Relaxed point defects in TeS4Mg2Zn3 (P1)

Each is one defect in a periodic cell, named by the atoms that it adds and removes. Nearby atoms may have rearranged, and its site needn't be the most stable one. Unless it was free, the lattice is the bulk crystal's, which may come from another functional.

Zn in place of one S atom (Mg10S19Te5Zn16, charge +2), relaxed in r2SCAN:
50
Lattice="-0.0165 8.9065 5.6858 -8.925 0.0345 5.6573 4.4786 -4.4333 8.4841" pbc="T T T"
S -0.897 2.697 2.754
Zn -2.352 3.864 4.017
Mg -4.593 -0.192 4.067
Mg 0.987 1.918 4.1
S -1.68 5.355 5.571
Te -0.063 -0.054 5.665
Te -0.035 8.874 5.738
Zn -3.397 2.195 5.969
Mg -3.47 6.427 6.861
Mg 0.062 4.469 7.065
Zn -7.082 -0.997 7.199
Zn 1.888 -0.972 7.199
Zn -5.814 2.722 7.169
Zn -1.514 0.776 7.565
S -6.207 0.85 8.39
S 2.694 0.886 8.36
S 0.92 -2.657 8.521
S -2.662 -0.903 8.545
S -0.964 2.747 8.531
Te -4.463 4.432 8.501
S -2.659 8.065 8.507
S 0.892 6.213 8.575
Zn -0.895 -1.928 9.761
Mg 1.025 1.971 9.755
Zn -0.976 6.973 9.754
Mg -4.462 0.051 9.933
Zn 2.556 -3.462 9.99
Zn -6.383 5.439 10.05
Zn -2.609 3.464 10.089
Zn 2.543 5.423 10.072
S -1.755 -3.559 11.189
S -1.749 5.314 11.205
S -5.457 -1.706 11.31
S -7.088 3.609 11.31
Te -0.064 -0.02 11.364
S -3.548 1.792 11.395
S 1.826 3.598 11.36
S -5.442 7.153 11.369
Mg -3.513 -2.504 12.518
Zn -5.389 2.608 12.605
Zn 3.59 2.642 12.575
Mg -3.47 6.359 12.572
Mg -0.002 4.5 12.719
Zn -1.893 1.067 12.906
S -2.693 -0.803 14.09
S -0.962 2.761 14.168
Te -4.524 4.449 14.215
Mg -4.467 0.133 15.491
Zn -2.612 3.502 15.677
S -3.524 1.812 17.029

Zn in place of one S atom (Mg10S19Te5Zn16, charge +4), loosely relaxed in r2SCAN:
50
Lattice="-0.0165 8.9065 5.6858 -8.925 0.0345 5.6573 4.4786 -4.4333 8.4841" pbc="T T T"
S -0.879 2.663 2.68
Mg 0.946 1.847 4.063
Te -0.116 -0.085 5.643
S -1.623 5.194 5.638
Te -0.068 8.827 5.744
Mg -3.463 6.549 6.746
Mg 0.344 4.423 7.097
Zn -7.104 -1 7.204
Zn 1.848 -1.018 7.157
Zn -5.979 2.689 7.183
Zn -2.5 3.784 7.169
Zn -1.463 0.597 7.622
S 2.654 0.851 8.3
S -6.21 0.817 8.374
S 0.886 -2.683 8.5
S -1.006 2.689 8.506
Te -4.55 4.429 8.466
S -2.667 8.034 8.477
S -2.695 -0.981 8.576
S 0.895 6.212 8.588
Mg -4.712 8.501 9.596
Zn -1 6.95 9.724
Zn -0.919 -2.002 9.758
Mg 1.079 1.891 9.779
Mg -4.493 -0.006 9.928
Zn 2.499 -3.472 9.966
Zn 2.539 5.42 10.07
Zn -2.707 3.454 10.22
Zn -6.588 5.538 10.174
S -1.804 -3.61 11.171
S -7.018 3.542 11.207
S -1.787 5.307 11.166
S -5.478 -1.744 11.312
Te -0.072 -0.069 11.347
S 1.774 3.581 11.335
S -3.554 1.714 11.387
S -5.47 7.131 11.38
Zn 2.176 -0.528 12.338
Zn 3.681 2.851 12.363
Mg -3.544 -2.554 12.508
Zn -5.366 2.547 12.588
Mg -3.488 6.326 12.573
Mg -0.052 4.51 12.692
Zn -1.876 1.027 12.882
S -2.702 -0.833 14.035
S -0.997 2.75 14.118
Te -4.576 4.41 14.181
Mg -4.494 0.087 15.395
Zn -2.647 3.502 15.61
S -3.54 1.766 16.969

Zn in place of one S atom (Mg10S19Te5Zn16, charge -2), loosely relaxed in r2SCAN:
50
Lattice="-0.0165 8.9065 5.6858 -8.925 0.0345 5.6573 4.4786 -4.4333 8.4841" pbc="T T T"
S -0.911 2.805 2.777
Mg 0.884 1.868 4.11
Zn -2.486 3.584 4.456
Mg -4.6 0.237 4.585
S -1.665 5.584 5.562
Te -8.888 0.126 5.741
Te -0.072 -0.069 5.816
Zn -3.35 2.129 6.021
Zn -5.706 1.989 6.459
Mg -0.062 4.445 7.006
Mg -3.474 6.445 6.985
Zn 1.913 -0.979 7.188
Zn -2.12 0.763 7.406
S 2.71 0.918 8.339
Te -4.515 4.234 8.284
S -6.318 0.771 8.487
S -0.902 2.721 8.499
S 0.844 6.184 8.547
S 0.982 -2.683 8.559
S -2.603 -1.105 8.721
S -2.75 8.147 8.663
Mg 1.024 2.03 9.718
Zn -0.958 7.077 9.8
Zn -0.788 -1.93 9.904
Mg -4.437 0.064 9.85
Zn -2.59 3.522 9.905
Zn -6.287 5.349 9.912
Zn 2.543 5.474 10.028
Zn 2.595 -3.44 10.129
S -1.683 -3.627 11.242
S -1.759 5.325 11.196
S -5.402 -1.708 11.301
Te 0.052 0.076 11.325
S -3.538 1.846 11.31
S -7.124 3.61 11.272
S 1.856 3.668 11.347
S -5.442 7.059 11.341
Mg -3.39 -2.406 12.501
Zn -5.397 2.598 12.528
Zn 3.641 2.754 12.613
Mg -3.454 6.406 12.59
Mg 0.009 4.534 12.716
Zn -1.857 1.047 12.803
Zn -7.06 7.864 12.888
S -2.761 -0.667 14.058
S -0.927 2.773 14.136
Te -4.519 4.421 14.182
Mg -4.472 0.161 15.507
Zn -2.548 3.528 15.661
S -3.511 1.866 17.017

Zn in place of one S atom (Mg10S19Te5Zn16, charge -4), loosely relaxed in r2SCAN:
50
Lattice="-0.0165 8.9065 5.6858 -8.925 0.0345 5.6573 4.4786 -4.4333 8.4841" pbc="T T T"
S -0.833 2.712 2.65
Mg 0.95 1.803 4.035
Mg -4.603 -0.105 4.237
Zn -2.462 3.146 4.533
Zn -2.846 1.054 5.513
S -1.684 5.327 5.497
Te -8.868 0.004 5.721
Te -0.062 -0.016 5.805
Mg -3.218 -1.481 6.535
Zn -4.956 1.704 6.512
Mg -3.52 6.261 6.802
Zn 1.949 -0.949 7.128
Mg -0.027 4.473 7.063
Zn -7.015 -1.059 7.235
Zn -2.511 1.424 7.794
S 2.683 0.981 8.346
S -2.671 7.926 8.339
Te -4.627 4.297 8.36
S 0.979 -2.636 8.536
S -6.21 0.664 8.543
S 0.9 6.169 8.608
S -0.904 2.937 8.739
S -2.558 -0.872 8.825
Mg 0.999 1.966 9.818
Zn -0.938 7.118 9.758
Zn -0.803 -1.887 9.887
Zn -6.4 5.355 9.926
Zn 2.604 -3.504 10.029
Mg -4.459 -0.014 10.043
Zn -2.724 3.775 10.033
S -1.713 -3.667 11.118
S -3.586 1.94 11.317
S -7.199 3.565 11.268
S -1.816 5.522 11.284
S -5.565 6.984 11.319
S 1.847 3.659 11.381
S -5.273 -1.831 11.456
Te 0.119 -0.017 11.453
Zn 3.581 2.625 12.631
Zn -5.418 2.73 12.587
Mg -3.159 -2.478 12.698
Zn -1.903 1.094 12.737
Mg -0.028 4.616 12.692
S -2.709 -0.569 14.04
Te -4.459 4.648 14.043
S -0.944 2.807 14.064
Mg -4.47 0.138 15.432
Zn -2.672 3.532 15.532
Zn -6.263 5.465 15.71
S -3.589 1.866 16.948

Zn in place of one S atom (Mg10S19Te5Zn16, charge +3, atomic moments summing to 0.5 μB), relaxed in r2SCAN:
50
Lattice="-0.0165 8.9065 5.6858 -8.925 0.0345 5.6573 4.4786 -4.4333 8.4841" pbc="T T T"
S -0.904 2.663 2.727
Mg -4.681 -0.342 3.94
Zn -2.39 3.739 4.023
Mg 0.977 1.875 4.056
Te -0.074 -0.062 5.649
S -1.664 5.264 5.618
Te -0.069 8.815 5.735
Zn -2.76 3.288 6.713
Mg -3.457 6.491 6.82
Mg 0.199 4.491 7.088
Zn -7.087 -0.988 7.2
Zn 1.865 -0.999 7.181
Zn -5.843 2.719 7.158
Zn -1.57 0.738 7.497
S 2.68 0.861 8.329
S -6.182 0.845 8.359
S 0.902 -2.676 8.508
S -2.677 -0.913 8.537
S -1.017 2.757 8.479
Te -4.462 4.442 8.492
S -2.661 8.05 8.502
S 0.908 6.232 8.599
Zn -0.916 -1.95 9.739
Mg 1.028 1.913 9.738
Zn -0.982 6.968 9.754
Mg -4.472 0.018 9.93
Zn 2.523 -3.472 9.977
Zn 2.549 5.412 10.083
Zn -6.509 5.472 10.113
Zn -2.624 3.461 10.162
S -1.795 -3.58 11.159
S -1.756 5.314 11.201
S -5.464 -1.729 11.318
S -7.07 3.565 11.264
S 1.789 3.566 11.335
Te -0.066 -0.056 11.354
S -3.547 1.758 11.387
S -5.463 7.126 11.362
Mg -3.533 -2.547 12.522
Zn 3.601 2.682 12.474
Zn -5.381 2.572 12.592
Mg -3.476 6.353 12.573
Mg -0.021 4.488 12.715
Zn -1.89 1.027 12.891
S -2.698 -0.833 14.07
S -0.978 2.738 14.151
Te -4.555 4.432 14.185
Mg -4.492 0.086 15.456
Zn -2.642 3.499 15.629
S -3.54 1.778 16.991

Zn in place of one S atom (Mg10S19Te5Zn16, charge -1, atomic moments summing to 0.5 μB), relaxed in r2SCAN:
50
Lattice="-0.0165 8.9065 5.6858 -8.925 0.0345 5.6573 4.4786 -4.4333 8.4841" pbc="T T T"
Te 0.006 0.065 0.099
S -0.908 2.764 2.797
Mg 0.955 1.879 4.073
Mg -4.689 0.205 4.452
Zn -2.372 3.579 4.461
S -1.648 5.527 5.596
Te -0.017 -0.054 5.751
Zn -3.416 2.105 5.989
Zn -5.742 2.011 6.463
Mg 0.001 4.45 7.046
Mg -3.485 6.413 6.99
Zn 1.919 -0.984 7.202
Zn -1.803 0.998 7.352
Te -4.505 4.197 8.287
S -6.278 0.764 8.439
S 2.714 0.904 8.36
S 0.947 -2.664 8.554
S -2.594 -0.891 8.556
S -0.847 2.759 8.599
S 0.838 6.195 8.575
S -2.783 8.137 8.657
Zn -0.873 -1.858 9.809
Mg 1.055 1.955 9.811
Zn -0.996 7.067 9.803
Mg -4.432 0.068 9.862
Zn -6.286 5.342 9.913
Zn -2.619 3.517 9.965
Zn 2.533 5.452 10.043
Zn 2.544 -3.45 10.121
S -1.761 -3.562 11.161
S -1.769 5.332 11.211
S -5.422 -1.698 11.284
S -3.532 1.822 11.35
S -7.108 3.601 11.276
S -5.463 7.076 11.315
Te 0.054 -0.013 11.413
S 1.86 3.648 11.377
Mg -3.464 -2.432 12.498
Zn -5.392 2.602 12.556
Zn 3.641 2.719 12.625
Mg -3.469 6.438 12.574
Mg -0.002 4.517 12.728
Zn -1.862 1.016 12.846
Zn -7.074 7.846 12.889
S -2.773 -0.733 14.08
S -0.938 2.75 14.154
Te -4.524 4.461 14.177
Mg -4.475 0.14 15.53
Zn -2.583 3.518 15.648
S -3.513 1.852 17.02

Zn in place of one S atom (Mg10S19Te5Zn16, charge -3, atomic moments summing to 0.5 μB), loosely relaxed in r2SCAN:
50
Lattice="-0.0165 8.9065 5.6858 -8.925 0.0345 5.6573 4.4786 -4.4333 8.4841" pbc="T T T"
S -0.847 2.724 2.631
Mg 0.925 1.835 4.022
Mg -4.574 -0.11 4.236
Zn -2.415 3.218 4.494
Zn -2.885 1.175 5.536
S -1.674 5.35 5.488
Te -8.885 0.019 5.681
Te -0.181 0.028 5.782
Mg -3.289 -1.609 6.59
Mg -3.514 6.275 6.794
Zn -4.672 1.696 6.995
Mg -0.027 4.463 7.044
Zn 1.84 -0.91 7.157
Zn -2.27 1.325 7.844
S 2.708 0.971 8.325
S -2.692 7.952 8.347
Te -4.594 4.292 8.363
S 0.948 -2.64 8.532
S -6.224 0.672 8.515
S 0.872 6.2 8.57
S -2.551 -0.881 8.824
S -0.855 2.936 8.764
Zn -0.969 7.101 9.733
Mg 1.057 1.956 9.83
Zn -0.803 -1.905 9.916
Zn -6.416 5.338 9.901
Zn 2.596 -3.497 10.008
Mg -4.454 0.022 10.027
Zn -2.704 3.742 10.054
S -1.737 -3.638 11.181
S -3.563 1.921 11.335
S -7.187 3.558 11.26
S -1.816 5.518 11.277
S -5.582 6.991 11.279
S -5.421 -1.757 11.392
Te 0.123 -0.024 11.444
S 1.853 3.673 11.372
Mg -3.367 -2.439 12.567
Zn 3.593 2.624 12.594
Zn -5.398 2.734 12.581
Mg -0.036 4.588 12.692
Zn -1.888 1.042 12.769
Zn -7.056 7.855 12.865
S -2.64 -0.703 14.015
Te -4.458 4.67 14.041
S -0.963 2.791 14.079
Mg -4.412 0.093 15.372
Zn -2.666 3.555 15.555
Zn -6.317 5.471 15.665
S -3.584 1.844 16.912

Zn in place of one Te atom (Mg10S20Te4Zn16, charge +2), relaxed in r2SCAN:
50
Lattice="-0.0165 8.9065 5.6858 -8.925 0.0345 5.6573 4.4786 -4.4333 8.4841" pbc="T T T"
S -0.949 2.749 2.849
Mg 0.993 1.915 4.087
Mg -4.424 0.063 4.231
Zn -2.6 3.51 4.398
S -1.712 5.407 5.577
Te -0.023 -0.02 5.721
S -3.513 1.8 5.719
Zn -0.319 8.376 6.19
Zn -5.352 2.605 6.915
Mg -3.549 6.379 6.9
Mg 0.007 4.442 7.073
Zn 1.901 -0.917 7.221
Zn -1.884 0.994 7.253
Zn -6.787 -1.068 7.351
S -6.22 0.902 8.332
S 2.742 0.905 8.398
S 0.944 -2.651 8.523
S -2.656 -0.837 8.503
S -0.977 2.738 8.518
S 0.891 6.246 8.535
S -2.608 8.063 8.452
Te -4.502 4.436 8.555
Mg 0.981 1.96 9.727
Zn -0.924 -1.83 9.75
Zn -0.921 7.047 9.821
Mg -4.475 0.074 9.889
Zn -2.591 3.488 10.058
Zn -6.375 5.42 10.062
Zn 2.334 -3.267 10.225
S -1.691 -3.573 11.194
S -1.735 5.346 11.203
S -7.119 3.619 11.326
S -5.458 7.202 11.306
S -5.42 -1.719 11.351
Te -0.027 0.007 11.381
S -3.561 1.799 11.382
S 1.818 3.646 11.362
Mg -3.343 -2.314 12.386
Zn 3.434 2.411 12.389
Zn -5.395 2.612 12.589
Mg -3.462 6.423 12.554
Mg -0.044 4.493 12.748
Zn -1.933 0.994 12.885
S -2.655 -0.875 14.175
S -1.003 2.73 14.155
Te -4.509 4.479 14.181
Mg -4.441 0.104 15.535
Zn -2.605 3.537 15.668
Zn -6.333 5.478 15.714
S -3.534 1.861 17.059

Zn in place of one Te atom (Mg10S20Te4Zn16, charge -2), relaxed in r2SCAN:
50
Lattice="-0.0165 8.9065 5.6858 -8.925 0.0345 5.6573 4.4786 -4.4333 8.4841" pbc="T T T"
S -1.003 2.838 2.95
Mg 0.982 1.944 4.037
Mg -4.423 0.057 4.223
Zn -2.539 3.695 4.492
S -1.616 5.555 5.572
Te -0.068 -0.005 5.686
S -3.552 1.867 5.713
Zn -0.129 8.694 6.048
Zn -5.448 2.556 6.943
Mg -3.411 6.452 6.923
Zn -7.177 -0.951 7.131
Mg -0.001 4.544 7.07
Zn 1.801 -0.995 7.216
Zn -1.947 1.005 7.205
S -6.161 0.891 8.434
S 2.713 0.861 8.373
S 0.785 -2.642 8.546
S -2.69 -0.817 8.511
S -0.973 2.722 8.481
Te -4.473 4.438 8.512
S -2.636 8.117 8.502
S 0.92 6.162 8.651
Mg 0.967 1.926 9.733
Zn -0.97 7.025 9.739
Zn 2.8 -3.241 9.821
Zn -1.006 -1.884 9.81
Mg -4.486 0.029 9.951
Zn -2.591 3.473 10.043
Zn 2.496 5.37 10.137
Zn -6.32 5.492 10.061
S -1.735 5.309 11.232
S -1.783 -3.585 11.256
S 1.779 3.534 11.342
S -7.103 3.638 11.332
S -5.36 7.192 11.349
S -5.49 -1.729 11.351
Te -0.044 -0.019 11.387
S -3.552 1.786 11.417
Zn 3.994 3.208 12.413
Mg -3.816 -2.972 12.635
Zn -5.401 2.626 12.617
Mg -3.459 6.392 12.585
Mg 0.012 4.456 12.738
Zn -1.951 0.859 12.921
S -2.752 -1.049 14.095
S -0.95 2.655 14.138
Te -4.488 4.454 14.247
Mg -4.455 0.01 15.526
Zn -2.512 3.473 15.688
S -3.438 1.74 16.939

Zn in place of one Te atom (Mg10S20Te4Zn16, charge -4), loosely relaxed in r2SCAN:
50
Lattice="-0.0165 8.9065 5.6858 -8.925 0.0345 5.6573 4.4786 -4.4333 8.4841" pbc="T T T"
S -0.985 2.74 2.912
Mg 0.97 1.933 4.089
Mg -4.62 -0.032 4.315
Zn -2.647 3.392 4.452
S -1.685 5.161 5.489
Te -0.03 -0.028 5.742
S -3.652 1.728 5.76
Mg -2.553 7.233 6.467
Zn -7.449 -0.641 7.002
Zn -5.407 2.703 7.042
Mg 0.009 4.538 7.065
Zn 1.906 -1.051 7.223
Zn -1.955 0.984 7.198
S 2.756 0.848 8.371
S -6.175 0.986 8.447
Te -4.375 4.615 8.436
S 0.775 -2.613 8.536
S -2.736 -0.824 8.488
S -0.988 2.7 8.47
S 0.874 6.194 8.64
S -2.747 8.099 8.764
Mg 0.959 1.892 9.681
Zn -1.042 -1.896 9.764
Zn -0.981 7.012 9.782
Mg -4.496 0.086 9.936
Zn 2.787 -3.438 9.955
Zn -2.65 3.523 9.99
Zn -6.283 5.437 10.001
Zn 2.493 5.389 10.095
S -1.805 -3.558 11.245
S 1.729 3.521 11.245
S -5.433 -1.706 11.292
Te -0.036 -0.05 11.347
S -7.067 3.613 11.346
S -1.772 5.315 11.262
S -3.488 1.812 11.413
S -5.53 7.137 11.423
Mg -3.542 6.406 12.548
Zn -5.349 2.613 12.612
Zn 3.8 2.776 12.584
Mg 0.032 4.52 12.691
Mg -3.713 -2.838 12.809
Zn -1.779 1.039 12.968
S -2.611 -0.851 14.089
S -0.747 2.764 14.195
Zn 4.095 4.307 14.223
Te -4.453 4.43 14.253
Mg -4.425 -0.053 15.509
Zn -2.439 3.458 15.689
S -3.447 1.71 16.907

Zn in place of one Te atom (Mg10S20Te4Zn16, charge -3, atomic moments summing to 0.4 μB), relaxed in r2SCAN:
50
Lattice="-0.0165 8.9065 5.6858 -8.925 0.0345 5.6573 4.4786 -4.4333 8.4841" pbc="T T T"
S -0.987 2.694 2.875
Mg 0.98 1.947 4.084
Mg -4.613 0.038 4.351
Zn -2.58 3.455 4.435
S -1.631 5.274 5.441
Te -0.002 -0.019 5.748
S -3.609 1.794 5.764
Zn -0.478 8.59 5.856
Mg -2.909 6.938 6.671
Zn -7.311 -0.419 6.9
Zn -5.39 2.727 7.029
Mg 0.027 4.573 7.046
Zn 1.895 -1.058 7.241
Zn -1.934 0.995 7.207
S 2.761 0.849 8.358
S -0.969 2.734 8.45
Te -4.354 4.653 8.431
S -2.712 -0.825 8.492
S -6.117 1.013 8.481
S 0.81 -2.649 8.581
S 0.875 6.306 8.556
S -2.762 8.084 8.828
Mg 0.961 1.888 9.664
Zn -1.021 -1.886 9.779
Zn -0.936 7.01 9.814
Mg -4.477 0.015 9.984
Zn -2.618 3.523 9.987
Zn 2.468 5.445 10.018
Zn -6.289 5.487 9.995
Zn 2.659 -3.595 10.089
S -1.801 -3.585 11.237
S 1.732 3.565 11.188
S -7.062 3.645 11.319
S -1.742 5.311 11.261
S -5.411 -1.79 11.371
Te -0.022 -0.041 11.356
S -3.498 1.807 11.399
S -5.511 7.177 11.421
Zn 3.779 2.912 12.436
Mg -3.514 6.419 12.538
Zn -5.356 2.624 12.594
Mg 0.061 4.507 12.703
Mg -3.682 -3.017 12.839
Zn -1.838 0.966 12.935
S -2.648 -0.928 14.093
S -0.802 2.73 14.155
Te -4.458 4.453 14.221
Mg -4.434 -0.046 15.511
Zn -2.468 3.458 15.656
S -3.45 1.721 16.887
